Relaxed structures: AuOs on amorphous Al2O3

The learned potential PET-MAD made the oxide and the electrode by melting and quenching. DFT then relaxed the atoms toward forces of 0.1 eV/Å.

A periodic stack of oxide and electrode (Al58Au39O87Os39), relaxed in r2SCAN:
223
Lattice="10.5 0 0 0 10.5 0 0 0 28.4313" pbc="T T T"
O 8.943 2.128 0.143
O 0.85 6.435 0.242
O 8.869 8.038 0.326
Al 1.63 2.768 0.408
O 6.467 6.404 0.387
O 4.431 9.926 0.351
O 9.076 5.539 0.458
Al 8.483 9.848 0.461
O 3.427 2.288 0.631
Al 4.736 1.055 0.687
O 1.855 9.18 1.035
O 0.233 3.73 1.051
Al 5.155 5.476 1.109
Al 7.502 7.467 1.285
O 1.054 1.238 1.373
O 3.537 6.12 1.381
O 7.011 9.096 1.487
Al 10.483 5.385 1.634
Al 9.188 2.049 1.911
O 8.622 0.345 1.963
O 5.897 1.125 1.999
O 7.855 3.195 2.43
O 5.797 4.784 2.55
O 1.147 6.043 2.811
Al 2.07 9.253 2.754
Al 6.977 10.308 2.752
O 7.458 6.769 2.912
Al 2.846 6.264 2.984
Al 1.082 1.068 3.148
Al 6.475 2.33 3.143
Al 7.68 4.899 3.089
O 9.447 5.24 3.238
O 10.251 2.242 3.331
O 2.777 0.259 3.372
O 0.471 9.822 3.415
O 2.82 7.914 3.663
O 3.328 4.952 3.996
O 6.15 9.171 4.045
O 7.263 1.034 4.113
O 5.147 2.831 4.125
Al 5.13 4.646 4.29
Al 0.18 5.926 4.312
Al 6.673 7.482 4.31
O 7.082 4.489 4.721
O 5.342 6.423 4.79
O 1.523 1.782 4.924
Al 0.126 2.864 4.956
O 0.482 7.491 5.11
Al 0.147 9.257 5.051
Al 2.705 0.533 5.159
O 0.865 4.504 5.199
Al 2.505 7.987 5.497
Al 5.409 9.804 5.577
O 4.373 0.768 5.688
Al 2.65 4.698 5.704
O 1.801 9.603 5.73
Al 7.918 1.062 5.755
O 9.095 2.525 5.767
O 7.68 7.585 5.764
O 9.24 10.033 5.774
Al 5.054 2.435 5.855
O 4.244 3.985 6.116
O 4.27 8.53 6.053
Al 7.816 3.751 6.158
O 2.918 6.406 6.212
Al 4.663 6.807 6.404
O 6.714 2.37 6.45
O 6.851 10.205 6.519
Al 8.143 9.027 6.774
O 8.354 5.019 7.155
Al 7.555 6.519 7.286
O 5.836 6.423 7.576
Au 0.073 1.745 8.145
O 8.222 7.938 8.145
Au 2.695 1.302 8.367
Au 1.684 4.055 8.473
Au 0.362 9.51 8.562
Au 0.727 6.761 8.956
Au 5.282 0.591 9.146
Au 2.849 8.636 9.081
Au 4.401 3.365 9.169
Au 8.411 0.336 9.373
Au 6.064 5.458 9.766
Au 8.812 5.414 9.989
Au 5.445 8.385 9.967
Au 3.385 5.955 10.065
Os 8.962 8.123 10.122
Au 6.867 2.615 10.272
Au 9.842 2.982 10.423
Au 0.321 0.437 10.9
Au 3.102 0.381 10.918
Au 2.566 3.079 11.189
Au 0.981 5.263 11.244
Os 6.6 10.367 11.459
Os 0.715 8.359 11.63
Os 7.123 7.167 11.765
Os 3.352 8.275 11.805
Os 6.604 4.564 12.209
Os 8.461 1.539 12.354
Os 9.49 6.689 12.413
Os 8.653 9.229 12.384
Os 4.77 6.46 12.697
Os 5.808 1.973 12.892
Os 9.529 4.124 12.899
Os 0.599 1.966 13.061
Os 4.562 10.19 13.059
Os 1.961 9.966 13.304
Os 4.432 4.056 13.355
Os 1.866 6.73 13.409
Os 3.117 1.822 13.547
Os 6.369 8.337 13.793
Os 1.635 4.215 13.915
Os 7.121 0.218 14.109
Os 0.003 8.385 14.104
Os 7.568 5.773 14.227
Os 9.709 0.302 14.272
Os 7.644 3.17 14.298
Os 3.715 8.221 14.457
Os 10.123 5.754 14.896
Os 10.149 3.138 15.225
Os 3.522 5.66 15.154
Os 1.396 1.156 15.422
Os 3.717 0.198 15.492
Os 5.721 4.341 15.537
Os 5.688 1.69 15.618
Os 3.404 3.133 15.61
Os 5.675 6.918 15.743
Au 8.396 7.896 15.796
Os 1.568 7.224 15.912
Os 8.294 1.413 16.085
Os 8.308 4.44 16.387
Os 1.464 4.735 16.436
Au 6.379 9.621 16.501
Au 0.026 9.53 16.613
Au 3.797 8.447 17.175
Au 9.969 6.5 17.742
Au 10.398 1.91 17.766
Au 4.494 5.31 17.834
Au 6.301 3.077 17.921
Au 2.146 0.266 17.953
Au 7.069 6.413 18.028
Au 4.896 0.714 18.302
Au 3.202 2.91 18.359
Au 2.201 6.601 18.577
Au 8.474 8.844 18.731
Au 7.922 1.022 18.765
Au 0.843 4.154 18.976
Au 8.566 4.178 18.99
Au 5.829 8.706 19.198
Au 0.585 8.82 19.287
Au 3.244 9.061 19.839
O 2.292 5.689 20.996
O 9.941 7.095 21.087
O 5.076 4.153 21.286
O 8.214 4.23 21.319
O 6.375 1.556 21.58
Al 6.675 4.96 21.621
O 6.941 6.646 21.599
Al 0.903 6.455 21.729
Al 3.674 5.119 21.861
O 7.482 8.961 21.899
Al 8.54 7.547 21.978
Al 6.846 0.049 22.318
Al 5.614 2.802 22.47
Al 9.381 4.018 22.521
Al 5.908 7.92 22.466
O 4.311 6.68 22.627
O 0.337 4.932 22.714
O 5.236 9.608 22.78
O 1.495 7.487 23.06
O 3.038 4.081 23.265
O 6.297 4.367 23.37
O 7.644 0.488 23.747
O 4.753 1.892 23.748
O 9.157 7.218 23.69
O 9.186 3 23.796
Al 4.466 0.018 24.031
Al 3.019 6.97 23.951
Al 1.449 4.531 24.054
O 6.532 7.356 24.05
O 2.795 0.571 24.414
Al 3.103 2.474 24.406
Al 5.918 5.737 24.471
Al 8.386 1.731 24.597
Al 0.267 7.313 24.577
O 1.429 2.95 24.802
O 1.618 6.047 24.936
O 3.375 8.503 24.916
O 4.316 6.102 25.142
O 0.496 9.067 25.136
Al 8.049 7.313 25.153
Al 2.115 9.728 25.355
O 5.347 0.102 25.573
O 9.747 1.079 25.572
O 8.117 9.034 25.746
Al 5.463 1.845 25.841
O 7.171 2.207 25.812
O 3.992 2.841 25.929
O 7.089 5.821 25.853
Al 0.297 2.459 26.086
O 9.677 6.984 26.13
Al 9.655 9.875 26.06
Al 4.343 7.529 26.155
Al 6.585 9.638 26.465
O 10.044 3.888 26.62
O 5.763 8.179 26.758
O 2.219 9.915 27.081
O 1.221 1.771 27.411
Al 6.659 5.265 27.445
O 3.226 7.362 27.514
Al 7.385 2.036 27.646
O 7.383 0.166 27.679
O 5.507 1.982 27.724
Al 3.974 3.309 27.658
O 7.484 3.836 27.84
O 10.012 10.018 27.806
O 4.991 4.728 27.926
Al 9.834 6.85 27.869
O 2.439 4.242 27.95
Al 9.271 3.867 28.148
Al 1.069 0.166 28.33
Al 2.475 5.953 28.302
Al 3.133 8.986 28.278

A periodic stack of oxide and electrode (Al58Au39O87Os39), relaxed in r2SCAN:
223
Lattice="10.5 0 0 0 10.5 0 0 0 28.3359" pbc="T T T"
O 9.755 0.788 0.072
O 2.236 1.623 0.344
O 6.964 2.261 0.339
O 6.613 7.335 0.611
O 2.027 9.675 0.606
Al 2.008 7.785 0.762
Al 8.098 1.011 0.905
Al 0.155 9.793 0.966
O 3.906 7.936 1.107
O 4.966 3.453 1.172
Al 6.789 3.938 1.232
O 0.157 2.964 1.287
Al 1.287 4.434 1.325
O 2.138 6.131 1.474
O 0.41 8.105 1.693
Al 2.299 0.623 1.754
O 10.233 5.194 1.996
O 6.537 5.351 2.401
Al 6.963 7.045 2.368
O 0.72 0.273 2.471
O 8.52 0.443 2.462
O 7.86 3.351 2.51
Al 9.581 3.614 2.53
Al 4.038 3.057 2.633
O 2.551 4.04 2.692
Al 10.293 6.797 2.695
O 3.593 1.291 2.792
Al 4.257 8.181 2.842
Al 2.558 5.756 3.135
O 8.58 7.174 3.115
O 5.991 8.331 3.176
Al 9.854 0.781 3.506
O 3.973 6.614 3.658
O 10.02 2.548 3.894
O 1.105 6.418 3.886
O 3.396 9.353 3.882
O 5.183 3.438 3.972
Al 7 4.254 3.98
Al 3.796 0.63 4.496
O 8.824 4.917 4.485
O 5.674 0.295 4.802
O 6.581 5.881 4.945
Al 8.26 6.614 4.892
Al 6.198 9.067 4.864
O 2.845 2.385 5.042
O 9.749 10.37 5.019
Al 4.893 6.323 5.236
O 7.529 2.979 5.262
Al 9.376 3.442 5.343
O 7.708 8.376 5.42
Al 4.248 3.41 5.531
Al 0.903 6.308 5.657
O 9.814 7.151 5.716
O 4.9 8.074 5.706
Al 3.216 8.754 5.68
Al 6.581 1.577 5.844
O 0.733 4.526 5.89
O 3.988 5.046 5.934
Al 9.356 8.86 5.949
O 2.085 7.538 6.123
O 3.289 10.478 6.149
Al 1.467 2.925 6.208
O 10.266 2.259 6.452
O 5.04 2.179 6.562
Al 9.437 0.714 6.691
O 7.722 0.751 6.791
O 9.901 9.671 7.408
Al 3.714 1.212 7.457
O 2.448 2.45 7.566
Au 9.727 7.224 8.826
Au 2.007 7.272 8.751
Au 4.737 7.571 8.894
Au 5.577 10.252 8.958
Au 9.294 4.522 9.077
Au 7.138 6.327 9.133
Au 6.7 3.573 9.158
Au 2.947 9.81 9.312
Au 1.898 3.492 9.553
Au 0.055 9.843 9.815
Au 9.972 2 9.872
Au 4.448 1.959 10.015
Au 7.724 9.038 10.072
Au 3.603 5.648 10.549
Au 7.327 1.251 10.613
Au 0.71 5.748 10.636
Au 1.998 1.093 11.052
Au 5.853 7.42 11.416
Au 9.648 7.827 11.622
Au 2.32 8.135 11.594
Au 8.539 3.567 11.721
Au 5.861 3.596 11.755
Os 0.698 3.389 12.14
Os 3.243 3.353 12.192
Au 5.685 10.128 12.394
Os 0.628 10.025 12.713
Os 8.52 10.155 12.714
Os 1.97 5.449 13.115
Os 9.857 5.477 13.098
Os 4.569 5.556 13.147
Os 7.219 5.617 13.151
Os 1.944 1.697 13.732
Os 7.165 1.698 13.655
Os 9.802 1.708 13.674
Os 4.598 1.787 13.88
Os 0.636 7.683 14.006
Os 3.267 7.713 14.13
Os 5.864 7.681 14.09
Os 8.447 7.743 14.084
Os 5.927 3.89 14.57
Os 0.644 3.902 14.702
Os 3.314 3.889 14.745
Os 8.487 3.853 14.669
Os 7.136 9.859 14.839
Os 4.536 9.853 14.903
Os 1.923 9.943 15.005
Os 9.765 9.961 14.962
Os 4.557 6.1 15.636
Os 9.786 6.099 15.613
Os 1.93 6.139 15.651
Os 7.182 6.125 15.657
Os 8.462 1.582 15.892
Os 0.566 1.663 15.948
Os 3.172 1.508 16.01
Au 5.856 1.361 16.389
Os 0.582 8.263 16.47
Os 3.144 8.376 16.629
Os 8.497 8.352 16.551
Os 7.197 3.796 16.919
Os 9.779 3.805 16.896
Au 5.823 8.304 16.895
Os 1.894 3.825 17.01
Au 4.562 3.623 17.361
Os 1.717 10.395 17.547
Os 0.595 5.903 17.907
Au 3.258 6.051 18.23
Au 8.479 6.097 18.234
Au 7.328 10.218 18.236
Au 5.879 5.892 18.294
Au 9.845 1.221 18.402
Au 4.362 10.135 18.43
Au 2.858 1.88 18.879
Au 9.828 9.019 18.87
Au 7.226 2.338 19.103
Au 2.135 8.316 19.317
Au 9.564 3.835 19.569
Au 1.812 4.262 19.776
Au 10.445 6.718 20.297
Al 3.188 0.396 21.145
O 4.519 1.669 21.298
O 7.62 8.289 21.321
O 1.988 9.627 21.348
O 7.389 0.767 21.436
O 9.822 0.474 21.76
O 9.871 3.216 21.764
O 4.516 4.298 21.805
O 2.138 1.786 21.928
Al 8.454 9.696 21.899
Al 8.748 1.875 21.961
O 4.601 9.836 21.985
Al 5.744 0.723 22.094
Al 3.601 2.901 22.209
Al 0.602 9.904 22.317
Al 7.23 7.016 22.381
Al 0.931 2.949 22.516
O 5.404 7.02 22.453
O 9.954 8.592 22.634
O 7.17 5.17 22.733
O 2.098 4.228 22.814
Al 5.364 5.293 22.824
Al 4.533 8.443 23.022
O 8.204 2.414 23.604
O 5.939 1.246 23.738
O 8.105 9.983 23.659
Al 8.063 4.175 23.942
O 7.829 7.325 24.011
O 3.821 2.765 24.055
O 3.091 8.409 24.087
O 0.952 10.297 24.068
O 0.55 2.571 24.24
Al 3.102 4.36 24.26
Al 9.117 8.556 24.268
O 4.652 5.256 24.506
O 5.47 8.786 24.518
Al 7.58 0.931 24.593
O 9.485 4.787 24.809
Al 1.602 8.868 24.899
Al 0.309 1.075 25.121
Al 4.941 1.818 25.13
O 0.11 7.981 25.209
Al 6.784 7.948 25.307
Al 0.402 3.936 25.35
O 7.163 4.265 25.502
O 1.965 4.818 25.543
Al 4.053 9.266 25.546
O 3.877 0.536 25.719
O 9.169 0.704 25.66
O 6.467 0.955 26.046
O 8.152 8.79 26.007
Al 5.521 4.927 26.086
O 6.397 6.607 26.424
O 2.441 9.256 26.396
O 4.949 3.211 26.532
O 1.254 1.296 26.554
Al 8.645 4.489 26.581
O 10.042 3.389 26.841
Al 10.425 7.477 26.902
O 5.126 8.837 27.013
O 9.174 6.249 27.119
Al 8.878 10.101 27.072
Al 2.46 5.443 27.197
Al 2.72 0.445 27.273
O 4.193 5.91 27.294
Al 5.937 10.402 27.367
O 1.518 6.955 27.5
Al 7.566 6.481 27.762
O 10.052 8.943 27.778
Al 0.633 2.32 28.009
O 1.79 4.1 28.036
O 4.603 0.76 28.145
Al 5.238 2.4 28.107
O 7.454 4.748 28.081
Al 4.968 7.391 28.063
O 7.458 10.183 28.207

A periodic stack of oxide and electrode (Al58Au39O87Os39), relaxed in r2SCAN:
223
Lattice="10.5 0 0 0 10.5 0 0 0 28.5895" pbc="T T T"
O 9.003 8.189 0.006
O 0.827 10.159 0.316
O 6.653 10.28 0.348
O 8.875 1.499 0.442
O 6.41 7.174 0.409
Al 7.31 8.636 0.637
Al 7.155 5.631 0.697
Al 10.086 6.979 0.77
Al 10.388 0.863 1.052
Al 4.106 5.744 1.317
O 5.688 4.802 1.447
Al 2.992 1.237 1.479
Al 2.568 8.503 1.503
O 8.711 6.15 1.608
Al 7.742 0.631 1.736
O 1.086 7.384 1.765
O 1.28 1.65 2.03
O 3.947 2.579 2.085
O 3.864 7.372 2.213
O 6.725 1.906 2.307
O 2.812 4.956 2.325
O 7.604 9.298 2.301
O 3.029 10.107 2.259
Al 5.665 3.238 2.462
O 9.513 0.508 2.585
Al 1.636 6.115 2.992
Al 8.888 5.687 3.271
O 0.133 5.264 3.427
Al 0.345 1.086 3.535
Al 3.187 3.481 3.453
O 7.853 4.375 3.729
O 4.852 4.001 3.909
Al 7.506 8.625 3.891
Al 4.221 7.508 4.043
Al 2.998 10.476 4.015
O 8.738 7.285 4.099
O 6.088 7.603 4.211
O 2.329 7.097 4.295
O 3.282 1.69 4.395
O 1.261 10.306 4.428
O 10.45 2.412 4.556
O 2.1 4.186 4.72
O 4.011 9.217 4.668
Al 0.316 4.139 4.866
O 7.533 9.909 5.177
O 5.988 2.132 5.469
Al 7.91 4.089 5.455
Al 4.979 4.608 5.533
O 4.456 6.319 5.49
O 9.436 5.135 5.701
Al 9.251 6.929 5.769
Al 7.289 1.124 5.949
Al 4.329 1.886 5.877
Al 6.136 6.922 5.926
Al 1.888 7.172 6.02
O 0.194 7.886 5.977
O 8.46 2.498 6.148
O 6.581 5.101 6.092
Al 0.84 9.584 6.057
Al 10.182 2.025 6.366
O 3.93 3.537 6.515
Al 4.048 9.375 6.497
Al 2.281 4.162 6.571
O 7.794 7.514 6.553
O 2.376 8.776 6.634
O 10.414 0.361 6.712
O 0.749 3.353 6.715
O 3.963 0.529 6.826
O 5.524 8.447 6.83
Al 7.184 9.181 6.897
O 2.017 5.797 7
O 7.2 0.303 7.48
Au 8.385 3.38 9.194
Au 3.412 5.798 9.189
Au 8.551 8.364 9.377
Au 8.253 0.664 9.492
Au 0.66 7.344 9.512
Au 5.793 8.332 9.527
Au 0.464 10.092 9.452
Au 0.448 2.534 9.71
Au 6.302 5.348 9.701
Au 3.1 8.591 9.672
Au 2.836 0.955 9.844
Au 4.38 3.245 9.967
Au 8.977 5.753 10.333
Au 5.527 0.663 10.374
Au 1.316 5.067 10.901
Au 7.017 3.206 11.504
Os 7.516 9.627 11.625
Au 9.938 0.831 11.726
Au 4.411 5.767 11.691
Os 6.942 7.216 11.758
Os 9.838 7.952 11.907
Os 1.852 9.73 11.911
Au 2.049 2.684 12.039
Os 4.564 8.648 12.105
Au 9.709 3.745 12.199
Os 2.115 7.325 12.273
Os 3.77 0.708 12.723
Os 4.698 3.218 12.886
Os 6.279 0.866 12.994
Os 6.626 5.387 13.417
Os 0.353 5.96 13.592
Os 2.743 4.769 13.733
Os 8.914 9.871 13.714
Os 6.446 8.831 13.93
Os 8.488 7.179 13.977
Os 0.612 8.472 14.02
Au 1.215 0.787 14.123
Os 4.597 6.921 14.146
Os 9.203 1.904 14.213
Os 3.077 8.99 14.17
Os 6.858 2.934 14.3
Os 0.633 3.555 14.595
Os 8.754 4.724 14.784
Os 3.438 2.366 14.897
Os 4.877 0.236 15.018
Os 4.901 4.455 15.178
Os 7.354 0.514 15.404
Os 2.186 6.816 15.373
Os 6.584 6.541 15.723
Os 10.179 6.769 15.966
Os 8.083 8.638 16.073
Os 4.763 8.447 16.185
Os 2.399 4.291 16.28
Os 5.573 2.191 16.407
Os 8.28 2.776 16.532
Au 0.1 9.444 16.525
Au 2.661 10.482 16.545
Au 0.279 1.66 16.675
Os 10.425 4.476 16.789
Os 4.084 6.11 17.047
Os 6.773 4.614 17.184
Os 6.201 10.07 17.368
Os 1.601 6.225 17.818
Au 8.733 6.476 18.216
Au 4.328 3.577 18.468
Au 6.05 7.547 18.496
Au 3.338 8.64 18.64
Au 4.28 0.819 18.876
Au 6.788 1.976 18.895
Au 1.566 3.488 18.853
Au 8.309 9.135 18.927
Au 1.57 0.737 19.026
Au 0.603 8.502 19.035
Au 9.338 1.087 19.06
Au 9.044 3.795 19.09
Au 6.592 5.104 19.738
Au 3.691 6.034 19.666
Au 0.356 5.781 20.061
Al 8.905 9.491 21.414
O 0.112 8.635 21.598
Al 8.587 1.65 21.746
O 7.512 0.11 21.806
O 7.078 5.561 21.864
O 3.405 6.313 21.854
O 2.807 9.567 21.91
O 9.865 0.41 21.975
O 5.008 0.935 21.966
O 7.285 2.908 21.974
O 5.465 8.368 22.047
O 1.719 1.373 22.084
O 4.128 3.489 22.137
O 9.88 5.645 22.153
Al 0.968 10.097 22.244
O 9.681 3.008 22.3
Al 3.637 8.025 22.289
Al 3.318 0.743 22.381
Al 5.588 2.616 22.407
Al 8.431 4.431 22.372
O 8.312 8.058 22.434
Al 6.769 7.162 22.475
Al 6.016 10.051 22.471
Al 9.973 7.346 22.564
Al 3.232 4.805 22.811
Al 0.817 2.665 22.901
O 1.51 4.32 23.191
Al 0.108 5.276 24.026
O 0.427 7.05 24.038
O 3.344 7.774 24.005
O 1.032 9.731 23.98
O 8.693 4.921 24.13
O 3.361 0.863 24.154
O 5.738 2.454 24.176
O 6.354 6.876 24.195
O 5.825 10.057 24.213
O 4.1 5.06 24.417
O 0.801 2.067 24.571
Al 4.587 6.754 24.772
Al 1.819 0.475 25.003
Al 4.921 1.052 25.011
Al 1.594 8.182 25
Al 5.127 3.773 25.234
Al 7.483 5.769 25.152
O 0.434 4.767 25.761
Al 6.043 9.163 25.775
O 6.308 4.795 25.907
O 2.467 9.521 25.963
O 4.202 2.519 26.07
Al 0.639 2.89 26.158
O 2.319 6.802 26.195
O 4.935 7.75 26.237
O 8.688 6.386 26.33
O 7.649 8.92 26.268
O 5.268 0.091 26.502
O 0.235 8.585 26.493
O 1.569 1.251 26.707
Al 9.062 8.116 26.775
O 9.549 3.099 26.925
Al 9.498 4.956 27.099
Al 2.996 2.204 27.245
Al 1.777 5.424 27.206
O 1.982 3.641 27.32
Al 3.552 7.472 27.3
Al 1.466 9.572 27.412
O 6.526 2.292 27.751
Al 5.62 0.879 28.019
Al 8.142 2.749 27.988
O 0.24 5.816 28.155
O 8.117 4.531 28.291
O 3.388 5.96 28.293
O 2.805 8.637 28.373
O 3.79 1.221 28.489

A periodic stack of oxide and electrode (Al58Au39O87Os39), relaxed in r2SCAN:
223
Lattice="10.5 0 0 0 10.5 0 0 0 28.0303" pbc="T T T"
O 8.68 5.297 0.018
O 8.02 10.317 0.252
O 7.823 2.421 0.467
Al 4.669 4.591 0.534
Al 7.421 6.489 0.659
O 5.095 2.826 0.763
O 5.652 5.994 0.756
O 2.943 4.768 0.999
O 4.361 0.165 1.103
O 3.518 7.96 1.09
Al 1.874 7.069 1.244
O 0.419 5.848 1.313
Al 2.698 9.633 1.297
Al 0.524 1.561 1.385
O 6.763 7.999 1.641
Al 6.672 2.648 1.726
Al 8.276 0.145 1.917
O 1.354 2.983 1.871
Al 5.065 7.481 1.945
O 1.928 0.604 1.987
O 1.234 8.616 1.991
O 8.163 6.136 2.314
O 9.636 1.216 2.42
O 6.752 0.942 2.51
Al 1.883 4.583 2.514
O 8.995 9.188 2.583
Al 5.137 0.214 2.709
Al 9.828 5.742 2.725
O 6.461 3.929 2.838
O 2.321 6.319 2.869
Al 7.963 7.83 2.961
Al 2.499 1.969 3.117
O 4.967 9.017 3.108
O 4.941 6.435 3.478
Al 0.18 8.667 3.467
O 3.032 3.653 3.572
O 4.078 1.232 3.691
O 0.321 4.635 3.657
O 9.673 7.173 3.856
Al 6.172 5.17 4.011
Al 10.1 1.097 4.106
O 1.251 1.626 4.351
Al 3.136 6.783 4.359
O 7.236 7.904 4.61
Al 5.597 8.639 4.737
O 10.246 9.932 4.66
O 1.588 8.021 4.819
O 8.763 1.71 5.061
Al 3.594 4.027 5.213
O 5.798 10.355 5.236
O 7.542 5.357 5.254
O 5.223 4.561 5.41
Al 0.766 4.7 5.37
O 2.47 5.406 5.437
O 4.083 7.981 5.442
Al 4.459 1.201 5.512
Al 8.646 6.779 5.455
Al 7.189 0.943 5.762
O 2.975 0.163 6.036
O 5.991 2.197 5.972
Al 2.717 8.954 6.025
Al 1.727 1.623 6.105
O 3.289 2.542 6.056
O 10.252 5.908 6.084
O 0.61 3.211 6.266
Al 6.634 3.923 6.444
Al 0.593 7.419 6.353
O 9.473 8.157 6.422
Al 9.607 9.92 6.372
Al 9.575 2.366 6.634
O 0.176 0.845 6.806
O 8.077 0.01 6.887
O 8.191 3.296 7.071
O 1.73 8.303 7.293
Au 5.917 4.581 8.919
Au 5.334 1.752 9.136
Au 8.069 2.482 9.246
Au 6.614 7.325 9.231
Au 9.588 8.284 9.32
Au 10.337 0.626 9.42
Au 4.703 9.424 9.446
Au 7.389 10.118 9.441
Au 0.363 3.348 9.546
Au 9.004 5.618 9.473
Au 1.964 8.683 9.511
Au 2.679 1.028 9.551
Au 3.219 3.804 9.631
Au 3.874 6.6 9.736
Os 1.158 5.935 10.286
Au 7.801 4.221 11.477
Os 9.766 9.713 11.613
Os 8.189 1.381 11.656
Au 5.573 2.544 11.827
Au 5.264 5.292 11.864
Os 9.944 7.043 11.904
Os 7.447 7.176 11.865
Os 1.972 10.077 11.87
Os 0.239 1.709 12.02
Os 2.135 7.491 12.029
Os 2.735 2.163 12.121
Os 10.447 4.434 12.102
Au 4.613 0.146 12.224
Os 2.482 4.743 12.186
Os 4.917 7.976 12.213
Os 7.104 9.633 12.168
Os 0.547 8.671 13.605
Os 9.153 2.849 13.81
Os 8.723 5.675 13.846
Os 3.625 6.453 13.84
Os 9.374 0.292 13.874
Os 1.18 3.214 13.948
Os 0.791 6.054 13.884
Os 1.629 0.716 14.02
Os 6.966 1.245 13.953
Au 4.077 3.59 14.023
Os 6.81 3.899 14.064
Os 8.297 8.334 14.106
Os 3.206 9.061 14.052
Os 6.277 6.609 14.186
Os 5.905 9.344 14.474
Os 10.404 1.699 15.806
Os 9.992 4.325 15.765
Os 2.088 7.498 15.77
Os 9.698 6.905 15.903
Os 7.881 2.597 16.008
Au 2.294 4.825 16.014
Os 10.179 9.33 15.985
Os 7.83 10.379 15.954
Au 5.273 1.005 16.122
Au 2.755 2.131 16.121
Os 7.513 5.327 16.082
Os 4.668 6.402 16.14
Os 1.986 10.068 16.213
Os 6.954 7.889 16.281
Os 4.294 8.808 16.36
Au 5.242 3.742 16.457
Au 10.206 3.101 18.322
Au 0.883 7.95 18.262
Au 0.391 0.358 18.448
Au 9.386 5.909 18.363
Au 8.669 8.751 18.367
Au 6.02 9.735 18.351
Au 8.112 1.074 18.466
Au 6.495 6.367 18.525
Au 7.342 3.707 18.578
Au 1.61 5.22 18.746
Au 3.549 7.309 18.711
Au 3.222 10.225 18.666
Au 5.148 1.924 18.849
Au 2.398 2.506 18.893
Au 4.305 4.6 18.948
Au 5.568 8.091 20.386
O 9.229 5.67 20.581
O 10.422 0.196 21.02
O 2.805 10.467 21.277
Al 10.063 6.95 21.438
O 1.101 7.909 21.503
Al 1.225 9.71 21.521
O 7.688 1.373 21.625
Al 8.846 4.345 21.624
Al 9.377 1.262 21.849
O 10.012 3.002 21.827
O 7.144 4.068 21.912
Al 3.401 1.407 22.019
O 4.796 2.544 22.003
Al 6.535 2.446 22.271
O 8.95 7.88 22.348
O 2.421 2.88 22.425
O 0.652 5.597 22.356
O 6.112 6.963 22.38
Al 0.941 3.779 22.565
O 3.241 5.497 22.848
Al 1.979 6.835 22.757
O 3.451 7.938 22.941
Al 3.945 3.85 22.987
Al 7.419 8.083 23.1
Al 7.055 5.493 23.177
O 8.819 5.163 23.271
O 1.37 9.906 23.334
Al 4.607 6.604 23.388
O 3.892 0.567 23.619
O 9.351 0.73 23.626
O 5.468 4.821 23.63
Al 3.084 9.497 23.642
O 6.862 9.584 23.64
O 6.472 1.827 24.044
Al 7.654 0.475 24.211
Al 10.293 5.665 24.208
O 0.586 4.011 24.274
O 1.067 7.013 24.412
Al 0.266 0.129 24.473
O 7.311 6.906 24.457
Al 4.828 1.579 24.734
O 4.105 3.178 24.688
O 4.72 6.518 25.224
O 3.017 8.899 25.327
O 0.924 1.53 25.392
Al 4.949 4.681 25.444
Al 0.18 3.126 25.712
O 9.627 5.574 25.845
Al 1.43 8.068 25.85
Al 6.336 7.012 25.925
O 0.481 9.603 25.905
O 7.922 0.228 25.964
O 8.967 2.896 26.163
O 6.595 4.974 26.173
O 4.665 0.801 26.358
Al 8.267 4.538 26.507
O 5.649 8.788 26.532
Al 4.076 9.555 26.564
Al 1.321 0.566 26.873
O 4.003 4.363 26.917
Al 7.314 9.325 27.036
O 0.853 4.131 27.058
O 7.602 7.541 27.167
Al 8.578 1.385 27.302
O 1.226 7.077 27.351
Al 10.447 5.705 27.522
O 2.542 9.906 27.546
O 2.558 2.01 27.556
Al 2.445 3.777 27.618
O 10.412 1.139 27.83
Al 4.209 1.502 27.97
